Relaxed surfaces of HfBeGe (P63/mmc)

Miller indices refer to the conventional cell with roughly a = 3.8 Å, c = 7.2 Å. A slab's termination, or an adsorbate's site, needn't be the most stable one. Unless it was free, the lattice is the bulk crystal's, which may come from another functional.

A (10-12) slab (10 Be, 10 Ge and 10 Hf atoms), relaxed in r2SCAN:
30
Lattice="3.7461 0 0 0 9.7046 0 0 0 25.4541" pbc="T T F"
Ge 1.873 3.288 7.335
Be 0 8.403 7.516
Hf 1.873 0.465 8.012
Ge 1.873 7.341 8.021
Hf 0 5.2 8.061
Be 0 2.521 8.154
Ge 0 1.156 9.9
Be 1.873 6.026 9.879
Hf 1.873 3.228 10.289
Hf 0 8.055 10.266
Be 1.873 0.408 10.726
Ge 0 5.281 10.74
Ge 1.873 8.666 12.32
Be 0 3.831 12.352
Hf 0 1.028 12.727
Hf 1.873 5.881 12.727
Ge 1.873 3.096 13.134
Be 0 7.93 13.102
Be 1.873 1.648 14.728
Ge 0 6.48 14.714
Hf 0 3.706 15.188
Hf 1.873 8.533 15.165
Ge 0 0.9 15.554
Be 1.873 5.735 15.575
Be 0 9.24 17.3
Hf 1.873 1.591 17.442
Ge 1.873 4.42 17.433
Hf 0 6.561 17.394
Be 0 3.358 17.939
Ge 1.873 8.474 18.12

A (11-24) slab (16 Be, 16 Ge and 16 Hf atoms), relaxed in r2SCAN:
48
Lattice="6.4884 0 0 0 10.4025 0 0 0 24.0958" pbc="T T F"
Ge 2.168 3.763 7.336
Ge 4.32 8.965 7.336
Be 4.35 3.928 7.558
Be 2.138 9.129 7.558
Hf 3.211 1.05 7.686
Hf 3.278 6.251 7.686
Ge 5.415 2.335 8.595
Ge 1.073 7.537 8.595
Be 1.12 2.39 8.695
Be 5.369 7.591 8.695
Hf 0.021 4.942 8.817
Hf 6.468 10.143 8.817
Ge 2.148 1.073 10.136
Be 4.337 1.106 10.115
Hf 3.26 3.66 10.121
Be 2.152 6.307 10.115
Ge 4.341 6.274 10.136
Hf 3.229 8.861 10.121
Hf 6.463 2.34 11.331
Hf 0.025 7.541 11.331
Ge 1.089 4.91 11.378
Be 5.413 4.894 11.395
Be 1.075 10.096 11.395
Ge 5.399 10.111 11.378
Be 2.169 3.575 12.701
Ge 4.334 3.559 12.718
Ge 2.155 8.76 12.718
Be 4.319 8.776 12.701
Hf 3.269 0.928 12.765
Hf 3.219 6.129 12.765
Ge 1.096 2.195 13.959
Be 5.396 2.162 13.98
Hf 0.015 4.809 13.975
Be 1.092 7.363 13.98
Ge 5.392 7.396 13.959
Hf 6.473 10.01 13.975
Hf 3.265 3.527 15.279
Hf 3.223 8.728 15.279
Be 2.125 0.878 15.401
Be 4.364 6.079 15.401
Ge 4.317 0.932 15.501
Ge 2.171 6.134 15.501
Hf 0.034 2.218 16.41
Hf 6.455 7.419 16.41
Be 1.106 4.541 16.538
Be 5.383 9.743 16.538
Ge 5.413 4.706 16.76
Ge 1.076 9.907 16.76

A (20-23) slab (16 Be, 16 Ge and 16 Hf atoms), relaxed in r2SCAN with the first 19 atoms held:
48
Lattice="3.7461 0 0 1.873 17.4081 0 0 0 25.9834" pbc="T T F"
Hf 1.873 13.781 10.974
Ge 3.746 15.881 11.086
Be 1.873 6.875 11.535
Hf 3.746 8.975 11.647
Be 1.873 11.076 11.759
Ge 3.746 2.069 12.207
Hf 1.873 4.17 12.319
Ge 3.746 6.27 12.431
Be 3.746 14.672 12.88
Hf 1.873 16.772 12.992
Be 1.873 1.465 13.104
Ge 1.873 9.866 13.552
Hf 3.746 11.967 13.664
Ge 1.873 14.067 13.776
Be 3.746 5.061 14.225
Hf 1.873 7.161 14.337
Be 3.746 9.262 14.449
Ge 1.873 0.255 14.897
Hf 3.746 2.356 15.009
Be 1.873 1.6 8.004
Ge 1.873 13.518 8.033
Ge 3.746 0.347 8.258
Hf 3.746 15.519 8.446
Be 3.746 8.903 8.858
Be 3.746 12.83 8.919
Hf 1.873 10.733 9.07
Ge 1.873 3.77 9.256
Ge 1.873 7.937 9.509
Hf 3.746 5.818 9.783
Be 1.873 16.548 10.155
Hf 1.873 1.131 10.44
Be 3.746 3.287 10.4
Ge 3.746 11.688 10.831
Ge 1.873 4.462 15.14
Be 1.873 12.883 15.597
Hf 3.746 14.973 15.73
Be 1.873 17.086 15.835
Hf 1.873 10.234 16.173
Ge 3.746 8.187 16.478
Ge 3.746 12.186 16.657
Hf 3.746 5.424 16.893
Be 1.873 3.398 17.072
Be 1.873 7.244 17.123
Hf 1.873 0.781 17.513
Ge 1.873 16.142 17.883
Ge 3.746 2.748 17.969
Hf 1.873 13.487 18.159
Be 3.746 15.194 18.536

A (10-11) slab (20 Be, 20 Ge and 20 Hf atoms), relaxed in r2SCAN:
60
Lattice="3.7461 0 0 0 15.8246 0 0 0 29.7948" pbc="T T F"
Be 1.873 1.268 7.656
Hf 0 3.009 7.74
Be 0 9.904 8.149
Ge 0 0.417 8.445
Ge 1.873 8.725 8.618
Ge 1.873 4.597 8.982
Ge 0 12.181 8.974
Hf 0 6.643 9.183
Hf 1.873 14.286 9.163
Be 0 4.056 10.153
Be 1.873 11.909 10.199
Hf 1.873 1.976 10.352
Be 0 15.67 10.63
Be 1.873 7.86 10.715
Hf 0 9.837 10.655
Ge 1.873 15.288 11.673
Ge 0 7.348 11.753
Hf 0 13.152 11.828
Hf 1.873 5.255 11.856
Ge 0 3.169 12.143
Ge 1.873 11.102 12.224
Be 1.873 2.719 13.143
Be 0 10.639 13.221
Hf 0 0.635 13.394
Hf 1.873 8.554 13.465
Be 1.873 14.362 13.627
Be 0 6.433 13.698
Ge 0 13.906 14.596
Ge 1.873 5.994 14.667
Hf 0 3.922 14.897
Hf 1.873 11.834 14.897
Ge 1.873 1.85 15.128
Ge 0 9.762 15.199
Be 0 1.41 16.097
Be 1.873 9.306 16.168
Hf 1.873 15.114 16.33
Hf 0 7.209 16.401
Be 0 13.029 16.574
Be 1.873 5.124 16.652
Ge 1.873 12.566 17.571
Ge 0 4.675 17.651
Hf 1.873 2.589 17.939
Ge 0 0.496 18.042
Hf 0 10.516 17.967
Ge 1.873 8.38 18.122
Hf 0 13.831 19.139
Be 1.873 15.808 19.08
Be 0 7.999 19.165
Hf 1.873 5.868 19.443
Be 0 3.787 19.642
Be 1.873 11.759 19.596
Hf 0 1.201 20.612
Hf 1.873 9.383 20.632
Ge 1.873 3.247 20.813
Ge 0 11.488 20.821
Ge 1.873 14.943 21.177
Ge 0 7.426 21.35
Be 0 13.764 21.645
Hf 0 4.834 22.054
Be 1.873 6.575 22.139
